Relaxed structures: Zn0.3125Cd0.6875Se/Hg0.25Zn0.25Cd0.4375Mg0.0625S0.6875Se0.3125 on InP(001)

Each layer is strained to the substrate's lattice, and an alloy is one quasirandom cell.

Bulk Hg0.25Zn0.25Cd0.4375Mg0.0625S0.6875Se0.3125, strained in its (001) plane (7 Cd, 4 Hg, 1 Mg, 11 S, 5 Se and 4 Zn atoms), relaxed in r2SCAN+rVV10:
32
Lattice="8.3226 0 0 0 8.3226 0 0 0 11.4055" pbc="T T T"
Cd 4.188 0.08 0.827
Hg 4.28 4.091 0.764
Zn 8.237 4.133 0.818
Zn 8.297 0.035 0.884
S 1.965 0.038 2.119
Se 1.983 4.142 2.107
S 6.361 0.15 2.221
S 6.379 4.024 2.217
Hg 6.312 6.239 3.524
Zn 6.325 2.103 3.582
Hg 1.995 6.294 3.625
Cd 2.017 2.048 3.674
S 4.308 2.094 4.815
S 4.181 6.243 4.942
S 8.184 2.138 5.04
S 8.287 6.149 5.168
Cd 4.249 0.041 6.315
Mg 8.245 0.006 6.3
Cd 4.17 4.134 6.349
Zn 8.291 4.111 6.362
Se 2.028 0.018 7.722
S 1.95 4.128 7.66
S 6.354 4.13 7.694
S 6.318 0.028 7.751
Cd 6.27 2.092 9.213
Cd 1.968 6.16 9.21
Hg 6.332 6.225 9.165
Cd 2.051 2.15 9.267
S 4.178 2.055 10.632
Se 4.157 6.265 10.68
Se 8.3 2.076 10.885
Se 8.292 6.25 10.956

A superlattice of the two layers (24 Cd, 7 Hg, 1 Mg, 18 S, 30 Se and 16 Zn atoms), relaxed in r2SCAN:
96
Lattice="8.3226 0 0 0 8.3226 0 0 0 35.3605" pbc="T T T"
Cd 4.236 4.111 0.631
Zn 4.249 0.049 0.66
Zn 8.246 0.035 0.739
Zn 8.245 4.116 0.703
Se 2.102 0.035 1.939
Se 1.989 4.14 2.017
Se 6.227 0.09 2.173
Se 6.331 4.062 2.24
Cd 2.08 2.06 3.632
Cd 2.074 6.273 3.564
Zn 6.264 2.057 3.666
Cd 6.25 6.256 3.728
Se 4.264 2.082 5.124
Se 8.237 2.066 5.144
Se 0.061 6.235 5.277
Se 4.103 6.237 5.263
Cd 0.025 0.035 6.828
Cd 4.133 0.047 6.822
Cd 0.03 4.104 6.839
Cd 4.136 4.109 6.834
Se 6.245 0.004 8.393
Se 6.243 4.158 8.42
Se 2.073 0.115 8.499
Se 2.085 4.033 8.527
Zn 2.061 2.057 10.016
Cd 6.26 2.068 10.027
Cd 2.071 6.248 10.006
Cd 6.266 6.257 10.01
Se 4.05 1.982 11.479
Se 0.111 2.087 11.544
Se 4.176 6.343 11.605
Se 8.321 6.236 11.664
Zn 0.027 0.035 12.953
Zn 4.15 0.04 12.994
Zn 0.024 4.128 12.971
Cd 4.169 4.121 13.035
Se 6.273 0.134 14.327
Se 2.065 8.316 14.336
Se 6.392 4.05 14.475
Se 1.956 4.187 14.461
Zn 6.323 2.044 15.908
Cd 6.309 6.305 15.879
Cd 1.994 2.052 15.989
Cd 1.972 6.294 16.051
Se 4.294 2.009 17.287
Se 8.181 2.043 17.547
Se 4.195 6.301 17.457
Se 8.233 6.287 17.709
Hg 4.3 4.095 18.917
Zn 8.21 4.119 18.924
Cd 4.22 0.058 19.083
Zn 8.272 0.057 19.066
Se 1.968 4.127 20.236
S 1.953 0.052 20.308
S 6.393 4.02 20.414
S 6.381 0.15 20.48
Zn 6.328 2.115 21.826
Hg 6.324 6.214 21.766
Hg 1.973 6.268 21.792
Cd 2.016 2.067 21.869
S 4.299 2.099 23.056
S 4.16 6.242 23.154
S 8.199 2.154 23.284
S 8.306 6.164 23.413
Cd 4.235 0.032 24.56
Mg 8.239 0.028 24.564
Cd 4.168 4.147 24.595
Zn 8.296 4.126 24.631
S 1.955 4.132 25.938
Se 2.021 0.022 26.006
S 6.307 0.032 26.023
S 6.352 4.134 25.963
Cd 6.27 2.098 27.509
Cd 1.971 6.16 27.503
Hg 6.34 6.224 27.46
Cd 2.055 2.158 27.561
S 4.179 2.082 28.948
Se 4.161 6.241 28.987
Se 8.304 2.095 29.204
Se 8.298 6.229 29.27
Cd 4.173 0.076 30.515
Hg 4.272 4.097 30.537
Zn 8.309 0.031 30.588
Zn 8.24 4.13 30.599
S 1.968 0.018 31.842
S 6.357 0.148 31.904
Se 1.985 4.151 31.933
S 6.371 4.023 32.021
Zn 6.324 2.037 33.338
Hg 6.299 6.294 33.28
Cd 2.026 1.992 33.44
Hg 2.006 6.33 33.452
S 4.32 1.944 34.613
S 8.178 2.059 34.81
S 4.208 6.377 34.78
S 8.254 6.252 34.961
